Relaxed structures: P21/m MoTe2(001) on Pmc21 AlGaN2(010) [wurtzite (10-10)]

3 cells of MoTe2(001) on 4 of AlGaN2(010), with [100] along [100]; the film is strained by −0.8% and −3.0% in the plane and +3.0% along its normal. The learned potential PET-MAD placed the film on the substrate, for up to three pairs of terminations. DFT then relaxed up to 6 Å on each side of the interface, with the rest of the substrate held and the rest of the film rigid, and the same atoms of each slab alone.

The interface (32 Al, 32 Ga, 12 Mo, 64 N and 24 Te atoms), relaxed in r2SCAN+rVV10:
164
Lattice="6.2829 0 0 0 10.1755 0 0 0 48" pbc="T T F"
N 0 1.965 7.147
N 3.142 1.965 7.147
N 0 7.053 7.147
N 3.142 7.053 7.147
Ga 0 0.17 7.361
Ga 3.141 0.17 7.361
Ga 0 5.258 7.361
Ga 3.141 5.258 7.361
Al 1.572 2.531 7.909
Al 4.713 2.531 7.909
Al 1.572 7.619 7.909
Al 4.713 7.619 7.909
N 1.571 4.422 8.016
N 4.713 4.422 8.016
N 1.571 9.51 8.016
N 4.713 9.51 8.016
Al 1.571 0.012 9.835
Al 4.712 0.012 9.835
N 1.57 1.895 9.751
N 4.712 1.895 9.751
Al 1.571 5.1 9.835
Al 4.712 5.1 9.835
N 1.57 6.983 9.751
N 4.712 6.983 9.751
Ga -0.001 2.53 10.679
Ga 3.141 2.53 10.679
N 0 4.499 10.66
N 3.141 4.499 10.66
Ga -0.001 7.618 10.679
Ga 3.141 7.618 10.679
N 0 9.587 10.66
N 3.141 9.587 10.66
Ga 0 0.002 12.518
Ga 3.142 0.002 12.518
N 0 1.963 12.547
N 3.142 1.963 12.547
Ga 0 5.09 12.518
Ga 3.142 5.09 12.518
N 0 7.051 12.547
N 3.142 7.051 12.547
Al 1.571 2.544 13.419
Al 4.712 2.544 13.419
Al 1.571 7.632 13.419
Al 4.712 7.632 13.419
N 1.571 4.433 13.457
N 4.712 4.433 13.457
N 1.571 9.52 13.457
N 4.712 9.52 13.457
Al 1.571 0 15.222
Al 4.712 0 15.222
N 1.571 1.889 15.185
N 4.712 1.889 15.185
Al 1.571 5.088 15.222
Al 4.712 5.088 15.222
N 1.571 6.976 15.185
N 4.712 6.976 15.185
Ga 0 2.546 16.123
Ga 3.142 2.546 16.123
N 0 4.507 16.094
N 3.142 4.507 16.094
Ga 0 7.634 16.123
Ga 3.142 7.634 16.123
N 0 9.595 16.094
N 3.142 9.595 16.094
Ga 0 0.002 17.953
Ga 3.142 0.002 17.953
N 0 1.963 17.983
N 3.142 1.963 17.983
Ga 0 5.09 17.953
Ga 3.142 5.09 17.953
N 0 7.051 17.983
N 3.142 7.051 17.983
Al 1.571 2.544 18.855
Al 4.712 2.544 18.855
N 1.571 4.433 18.892
N 4.712 4.433 18.892
Al 1.571 7.632 18.855
Al 4.712 7.632 18.855
N 1.571 9.52 18.892
N 4.712 9.52 18.892
N 1.571 1.889 20.62
N 4.712 1.889 20.62
N 1.571 6.976 20.62
N 4.712 6.976 20.62
Al 1.571 0 20.657
Al 4.712 0 20.657
Al 1.571 5.088 20.657
Al 4.712 5.088 20.657
N 0 4.507 21.529
N 3.142 4.507 21.529
N 0 9.595 21.529
N 3.142 9.595 21.529
Ga 0 2.546 21.558
Ga 3.142 2.546 21.558
Ga 0 7.634 21.558
Ga 3.142 7.634 21.558
N 0.003 1.956 23.416
N 3.138 1.958 23.414
Ga 0.006 5.08 23.394
Ga 3.142 5.079 23.393
N 0.002 7.045 23.419
N 3.142 7.043 23.417
Ga 0.005 10.166 23.396
Ga 3.143 10.168 23.392
Al 4.712 2.556 24.245
Al 1.57 2.557 24.258
N 1.575 4.44 24.321
N 4.716 4.44 24.307
Al 1.574 7.643 24.254
Al 4.711 7.641 24.253
N 1.577 9.526 24.319
N 4.714 9.522 24.308
N 4.7 1.869 26.037
N 1.577 1.871 26.073
Al 4.723 5.059 26.132
N 1.566 6.955 26.067
N 4.715 6.955 26.071
Al 4.712 10.155 26.13
Al 1.579 5.059 26.16
Al 1.59 10.158 26.154
Ga 6.274 2.638 26.791
Ga 3.143 2.687 26.763
Ga 0.001 7.785 26.75
Ga 3.136 7.752 26.786
N 0.006 4.459 26.893
N 3.16 4.499 26.915
N 0.008 9.605 26.893
N 3.157 9.567 26.915
Te 5.278 1.766 29.61
Te 5.227 5.196 29.657
Te 5.229 8.489 29.679
Te 2.148 0.072 30.203
Te 2.156 3.435 30.198
Te 2.176 6.856 30.204
Mo 4.594 0.067 31.587
Mo 4.603 3.464 31.589
Mo 4.588 6.836 31.683
Mo 0.59 1.759 31.798
Mo 0.601 5.155 31.789
Mo 0.601 8.543 31.804
Te 3.038 1.762 33.174
Te 3.03 5.128 33.202
Te 3.035 8.566 33.203
Te 6.198 0.066 33.77
Te 6.206 3.46 33.767
Te 6.257 6.843 33.799
Te 2.708 0.063 36.885
Te 2.708 3.455 36.885
Te 2.708 6.847 36.885
Te 5.83 1.759 37.469
Te 5.83 5.151 37.469
Te 5.83 8.543 37.469
Mo 3.384 1.761 38.864
Mo 3.384 5.153 38.864
Mo 3.384 8.544 38.864
Mo 1.114 0.069 39.061
Mo 1.114 3.46 39.061
Mo 1.114 6.852 39.061
Te 4.948 0.07 40.475
Te 4.948 3.462 40.475
Te 4.948 6.854 40.475
Te 1.79 1.764 41.036
Te 1.79 5.156 41.036
Te 1.79 8.548 41.036

The strained slab of P21/m MoTe2(001) alone (12 Mo and 24 Te atoms), relaxed in r2SCAN+rVV10:
36
Lattice="6.2829 0 0 0 10.1755 0 0 0 25.6" pbc="T T F"
Te 5.241 1.762 7.123
Te 5.241 5.154 7.123
Te 5.24 8.546 7.123
Te 2.145 0.067 7.698
Te 2.145 3.458 7.698
Te 2.145 6.85 7.698
Mo 4.583 0.066 9.094
Mo 4.583 3.458 9.094
Mo 4.583 6.85 9.094
Mo 0.587 1.761 9.285
Mo 0.587 5.153 9.285
Mo 0.587 8.545 9.285
Te 3.026 1.761 10.675
Te 3.026 5.152 10.675
Te 3.026 8.544 10.675
Te 6.198 0.065 11.259
Te 6.198 3.457 11.259
Te 6.198 6.849 11.259
Te 2.459 0.068 14.295
Te 2.459 3.46 14.295
Te 2.459 6.851 14.295
Te 5.581 1.764 14.879
Te 5.581 5.155 14.879
Te 5.581 8.547 14.879
Mo 3.135 1.765 16.274
Mo 3.135 5.157 16.274
Mo 3.135 8.549 16.274
Mo 0.865 0.073 16.471
Mo 0.865 3.465 16.471
Mo 0.865 6.857 16.471
Te 4.699 0.075 17.885
Te 4.699 3.466 17.885
Te 4.699 6.858 17.885
Te 1.542 1.769 18.446
Te 1.542 5.161 18.446
Te 1.542 8.553 18.446

The interface (32 Al, 32 Ga, 12 Mo, 64 N and 24 Te atoms), relaxed in r2SCAN+rVV10:
164
Lattice="6.2829 0 0 0 10.1755 0 0 0 48" pbc="T T F"
N 0 1.965 7.143
N 3.142 1.965 7.143
N 0 7.053 7.143
N 3.142 7.053 7.143
Ga 0 0.17 7.357
Ga 3.141 0.17 7.357
Ga 0 5.258 7.357
Ga 3.141 5.258 7.357
Al 1.572 2.531 7.906
Al 4.713 2.531 7.906
Al 1.572 7.619 7.906
Al 4.713 7.619 7.906
N 1.571 4.422 8.012
N 4.713 4.422 8.012
N 1.571 9.51 8.012
N 4.713 9.51 8.012
N 1.57 1.895 9.747
N 4.712 1.895 9.747
N 1.57 6.983 9.747
N 4.712 6.983 9.747
Al 1.571 0.012 9.831
Al 4.712 0.012 9.831
Al 1.571 5.1 9.831
Al 4.712 5.1 9.831
Ga -0.001 2.53 10.675
Ga 3.141 2.53 10.675
N 0 4.499 10.657
N 3.141 4.499 10.657
Ga -0.001 7.618 10.675
Ga 3.141 7.618 10.675
N 0 9.587 10.657
N 3.141 9.587 10.657
Ga 0 0.002 12.515
Ga 3.142 0.002 12.515
N 0 1.963 12.544
N 3.142 1.963 12.544
Ga 0 5.09 12.515
Ga 3.142 5.09 12.515
N 0 7.051 12.544
N 3.142 7.051 12.544
Al 1.571 2.544 13.416
Al 4.712 2.544 13.416
Al 1.571 7.632 13.416
Al 4.712 7.632 13.416
N 1.571 4.433 13.453
N 4.712 4.433 13.453
N 1.571 9.52 13.453
N 4.712 9.52 13.453
Al 1.571 0 15.218
Al 4.712 0 15.218
N 1.571 1.889 15.181
N 4.712 1.889 15.181
Al 1.571 5.088 15.218
Al 4.712 5.088 15.218
N 1.571 6.976 15.181
N 4.712 6.976 15.181
Ga 0 2.546 16.119
Ga 3.142 2.546 16.119
N 0 4.507 16.09
N 3.142 4.507 16.09
Ga 0 7.634 16.119
Ga 3.142 7.634 16.119
N 0 9.595 16.09
N 3.142 9.595 16.09
Ga 0 0.002 17.95
Ga 3.142 0.002 17.95
Ga 0 5.09 17.95
Ga 3.142 5.09 17.95
N 0 1.963 17.979
N 3.142 1.963 17.979
N 0 7.051 17.979
N 3.142 7.051 17.979
Al 1.571 2.544 18.851
Al 4.712 2.544 18.851
N 1.571 4.433 18.888
N 4.712 4.433 18.888
Al 1.571 7.632 18.851
Al 4.712 7.632 18.851
N 1.571 9.52 18.888
N 4.712 9.52 18.888
N 1.571 1.889 20.616
N 4.712 1.889 20.616
N 1.571 6.976 20.616
N 4.712 6.976 20.616
Al 1.571 0 20.653
Al 4.712 0 20.653
Al 1.571 5.088 20.653
Al 4.712 5.088 20.653
N 0 4.507 21.525
N 3.142 4.507 21.525
N 0 9.595 21.525
N 3.142 9.595 21.525
Ga 0 2.546 21.554
Ga 3.142 2.546 21.554
Ga 0 7.634 21.554
Ga 3.142 7.634 21.554
N -0.001 1.957 23.415
N 3.142 1.955 23.413
Ga 3.141 5.08 23.389
Ga 6.279 5.078 23.392
N 3.146 7.046 23.41
N 6.281 7.044 23.412
Ga 3.142 10.166 23.39
Ga 6.278 10.167 23.39
Al 1.573 2.553 24.249
Al 4.71 2.555 24.25
Al 1.572 7.644 24.241
N 1.57 4.434 24.304
N 4.707 4.438 24.315
Al 4.714 7.644 24.254
N 1.568 9.527 24.303
N 4.709 9.527 24.317
N 1.583 6.956 26.032
N 1.569 1.867 26.066
N 4.718 1.867 26.062
Al 1.573 5.067 26.127
N 4.708 6.958 26.07
Al 1.562 10.146 26.129
Al 4.696 5.069 26.151
Al 4.706 10.146 26.156
Ga 0 2.695 26.747
Ga 3.148 2.665 26.779
Ga 0.01 7.728 26.784
Ga 3.141 7.772 26.76
N 3.128 4.48 26.911
N 6.277 4.514 26.892
N 6.279 9.548 26.891
N 3.126 9.584 26.911
Te 1.057 6.848 29.608
Te 1.102 0.101 29.657
Te 1.1 3.398 29.676
Te 4.15 1.762 30.203
Te 4.179 5.154 30.2
Te 4.17 8.518 30.197
Mo 1.736 5.149 31.588
Mo 1.726 8.545 31.591
Mo 1.739 1.743 31.681
Mo 5.728 0.062 31.786
Mo 5.728 3.449 31.799
Mo 5.74 6.841 31.793
Te 3.301 0.036 33.202
Te 3.297 3.472 33.202
Te 3.295 6.843 33.175
Te 0.063 1.75 33.796
Te 0.12 5.148 33.766
Te 0.111 8.541 33.764
Te 2.798 1.752 36.867
Te 2.798 5.144 36.867
Te 2.798 8.536 36.867
Te 5.948 0.061 37.459
Te 5.948 3.453 37.459
Te 5.948 6.845 37.459
Mo 2.12 0.058 38.845
Mo 2.12 3.45 38.845
Mo 2.12 6.842 38.845
Mo 4.388 1.756 39.05
Mo 4.388 5.148 39.05
Mo 4.388 8.539 39.05
Te 0.554 1.756 40.457
Te 0.554 5.148 40.457
Te 0.554 8.54 40.457
Te 3.707 0.058 41.024
Te 3.707 3.45 41.024
Te 3.707 6.842 41.024

The strained slab of P21/m MoTe2(001) alone (12 Mo and 24 Te atoms), relaxed in r2SCAN+rVV10:
36
Lattice="6.2829 0 0 0 10.1755 0 0 0 25.6" pbc="T T F"
Te 0.991 0.059 7.127
Te 0.991 3.451 7.127
Te 0.991 6.843 7.127
Te 4.075 1.756 7.697
Te 4.075 5.147 7.697
Te 4.075 8.539 7.697
Mo 1.641 1.756 9.101
Mo 1.641 5.147 9.101
Mo 1.641 8.539 9.101
Mo 5.636 0.059 9.279
Mo 5.636 3.451 9.279
Mo 5.636 6.843 9.279
Te 3.202 0.059 10.677
Te 3.202 3.451 10.677
Te 3.202 6.843 10.677
Te 0 1.754 11.258
Te 0 5.146 11.258
Te 0 8.538 11.258
Te 2.616 1.75 14.284
Te 2.616 5.142 14.284
Te 2.616 8.533 14.284
Te 5.767 0.059 14.876
Te 5.767 3.45 14.876
Te 5.767 6.842 14.876
Mo 1.938 0.056 16.262
Mo 1.938 3.448 16.262
Mo 1.938 6.84 16.262
Mo 4.206 1.753 16.467
Mo 4.206 5.145 16.467
Mo 4.206 8.537 16.467
Te 0.372 1.754 17.874
Te 0.372 5.146 17.874
Te 0.372 8.538 17.874
Te 3.526 0.056 18.441
Te 3.526 3.448 18.441
Te 3.526 6.84 18.441
